Relaxed surfaces of CoPd2Be14Li (P3m1)

Miller indices refer to the conventional cell with roughly a = 4.2 Å, c = 10.3 Å. A slab's termination, or an adsorbate's site, needn't be the most stable one. Unless it was free, the lattice is the bulk crystal's, which may come from another functional.

A (0001) slab (14 Be, 1 Co, 1 Li and 2 Pd atoms), relaxed in r2SCAN with the first 6 atoms held:
18
Lattice="4.203 0 0 -2.1015 3.6399 0 0 0 23.2619" pbc="T T F"
Be 0 2.427 10.627
Be 2.101 1.213 11.013
Co 0 0 11.426
Be -1.042 1.825 12.636
Be 1.042 1.825 12.636
Be 0 3.629 12.636
Li 2.101 1.213 6.789
Be 0 0 7.599
Pd 0 2.427 8.092
Be 1.042 0.601 9.376
Be 3.161 0.601 9.376
Be 2.101 2.437 9.376
Be 0 0 13.824
Be 0 2.427 14.376
Pd 2.101 1.213 14.82
Be 0 1.164 16.003
Be -1.093 3.058 16.003
Be 1.093 3.058 16.003

A (0001) slab (28 Be, 2 Co, 2 Li and 4 Pd atoms), relaxed in r2SCAN with the first 16 atoms held:
36
Lattice="4.203 0 0 0 7.2797 0 0 0 24.6159" pbc="T T F"
Be 0 2.427 10.627
Be 2.101 6.066 10.627
Be 2.101 1.213 11.013
Be 0 4.853 11.013
Co 0 0 11.426
Co 2.101 3.64 11.426
Be 1.042 1.825 12.636
Be 3.161 1.825 12.636
Be 0 3.629 12.636
Be 1.06 5.465 12.636
Be 3.143 5.465 12.636
Be 2.101 7.269 12.636
Be 0 0 13.866
Be 2.101 3.64 13.866
Be 0 2.427 14.381
Be 2.101 6.066 14.381
Li 0 4.876 6.89
Be 2.101 3.644 7.608
Be 0 0.025 7.654
Pd 0 2.402 8.136
Pd 2.101 6.092 8.114
Be 1.039 0.597 9.411
Be 3.164 0.597 9.411
Be 2.101 2.43 9.372
Be 1.057 4.243 9.363
Be 3.146 4.243 9.363
Be 0 6.079 9.379
Pd 2.101 1.212 14.775
Pd 0 4.858 14.81
Be 1.023 6.692 16.045
Be 3.18 6.692 16.045
Be 0 1.198 16.056
Be 1.072 3.056 16.06
Be 3.131 3.056 16.06
Be 2.101 4.824 16.074
Li 2.101 1.256 17.583

A (10-10) slab (42 Be, 3 Co, 3 Li and 6 Pd atoms), relaxed in r2SCAN with the first 24 atoms held:
54
Lattice="4.203 0 0 0 10.3359 0 0 0 24.5877" pbc="T T F"
Be 1.042 1.212 10.168
Be 3.161 1.212 10.168
Pd 2.101 3.387 10.78
Be 0 4.698 10.782
Li 2.101 6.052 10.78
Be 2.101 9.925 10.78
Be 1.033 8.289 11.397
Be 3.17 8.289 11.397
Co 0 0.002 11.993
Be 2.101 1.212 12.004
Be 0 2.442 11.993
Be 0 6.486 11.993
Be 1.049 4.698 12.599
Be 3.154 4.698 12.599
Be 2.101 2.957 13.206
Pd 2.101 6.937 13.206
Be 0 8.289 13.186
Be 2.101 9.539 13.206
Be 1.06 1.212 13.808
Be 3.143 1.212 13.808
Pd 0 3.387 14.42
Be 2.101 4.698 14.422
Li 0 6.052 14.42
Be 0 9.925 14.42
Li 0 6.09 6.743
Be 2.101 4.278 7.158
Pd 0 3.307 7.295
Be 0 9.939 7.353
Be 1.061 8.285 7.759
Be 3.142 8.285 7.759
Be 2.101 6.449 8.271
Be 0 1.254 8.385
Co 2.101 10.309 8.406
Be 2.101 2.375 8.56
Be 1.05 4.707 8.932
Be 3.153 4.707 8.932
Pd 0 6.89 9.477
Be 2.101 8.274 9.533
Be 0 2.952 9.616
Be 0 9.524 9.63
Be 1.07 8.262 15.046
Be 3.133 8.262 15.046
Co 2.101 0.03 15.589
Be 0 1.246 15.571
Be 2.101 2.478 15.625
Be 2.101 6.511 15.811
Be 1.018 4.734 16.321
Be 3.185 4.734 16.321
Be 0 9.539 16.489
Pd 0 7.045 16.778
Be 0 2.928 16.869
Be 2.101 8.622 16.879
Be 1.069 1.045 17.258
Be 3.134 1.045 17.258

A (02-21) slab (84 Be, 6 Co, 6 Li and 12 Pd atoms), relaxed in r2SCAN with the first 42 atoms held:
108
Lattice="4.203 0 0 -2.1015 20.9897 0 0 0 24.3766" pbc="T T F"
Pd 0 17.853 10.049
Pd 0 3.757 10.067
Co 2.101 10.812 10.057
Be 0 0.016 10.726
Be 2.101 7.019 10.725
Be 0 13.933 10.739
Be 2.101 3.036 11.426
Be 0 10.236 11.39
Li 2.101 17.191 11.398
Be 0 1.827 11.65
Be 1.053 5.363 11.631
Be 3.15 5.363 11.631
Be 2.101 9.002 11.587
Be -1.042 12.319 11.634
Be 1.042 12.319 11.634
Be 0 15.858 11.634
Be -1.033 19.502 11.617
Be 1.033 19.502 11.617
Co 2.101 0.633 11.849
Pd 0 7.673 11.842
Pd 2.101 14.567 11.86
Be 0 3.754 12.532
Be 2.101 10.826 12.518
Be 0 17.83 12.517
Be 0 0.056 13.183
Li 2.101 7.012 13.19
Be 0 13.847 13.218
Be 1.042 2.14 13.426
Be 3.161 2.14 13.426
Be 0 5.679 13.427
Be 1.033 9.323 13.409
Be 3.17 9.323 13.409
Be 2.101 12.637 13.442
Be -1.049 16.173 13.424
Be 1.049 16.173 13.424
Be 0 19.812 13.38
Co 0 11.443 13.642
Pd 2.101 18.484 13.634
Pd 2.101 4.388 13.652
Be 2.101 0.647 14.311
Be 0 7.65 14.309
Be 2.101 14.564 14.324
Be 0 6.364 7.242
Be 2.101 13.261 7.241
Li 0 16.568 7.401
Be 0 20.492 7.361
Be 1.03 4.662 7.947
Be 3.173 4.662 7.947
Be 2.101 1.328 8.04
Be 0 8.357 7.957
Be 0 2.369 8.135
Be -1.092 11.652 8.068
Be 1.092 11.652 8.068
Be 2.101 15.097 8.077
Be -1.057 18.935 8.083
Be 1.057 18.935 8.083
Pd 2.101 7.037 8.167
Be 2.101 9.561 8.181
Pd 0 13.882 8.283
Co 0 0.031 8.354
Be 2.101 17.201 8.924
Be 2.101 3.153 8.987
Be 0 10.185 9.032
Li 0 6.362 9.609
Be 2.101 13.201 9.696
Be 0 20.441 9.678
Be 2.101 5.068 9.779
Be 1.062 8.656 9.847
Be 3.141 8.656 9.847
Be 0 12.016 9.845
Be -1.042 15.561 9.807
Be 1.042 15.561 9.807
Be 2.101 19.182 9.813
Be 1.068 1.53 9.874
Be 3.135 1.53 9.874
Be 0 3.644 14.915
Be 2.101 10.874 14.867
Li 0 17.85 14.973
Be 2.101 2.452 15.188
Be 1.038 6 15.241
Be 3.164 6 15.241
Be 0 9.603 15.204
Be -1.059 12.977 15.167
Be 1.059 12.977 15.167
Be -1.067 20.113 15.222
Be 1.067 20.113 15.222
Be 2.101 16.475 15.28
Co 0 1.265 15.401
Pd 0 15.242 15.523
Pd 2.101 8.284 15.567
Be 0 11.511 16.085
Be 2.101 4.343 16.2
Be 2.101 18.531 16.323
Be 2.101 0.64 16.406
Be 2.101 14.471 16.512
Be 1 2.653 16.869
Be 3.202 2.653 16.869
Be 1.121 10.061 16.888
Be 3.082 10.061 16.888
Co 2.101 12.12 16.911
Be 2.101 6.355 16.996
Li 0 7.71 17.047
Be 0 13.403 17.003
Be -1.009 16.874 17.003
Be 1.009 16.874 17.003
Be 2.101 20.762 16.952
Pd 0 4.909 17.055
Pd 0 19.169 17.138
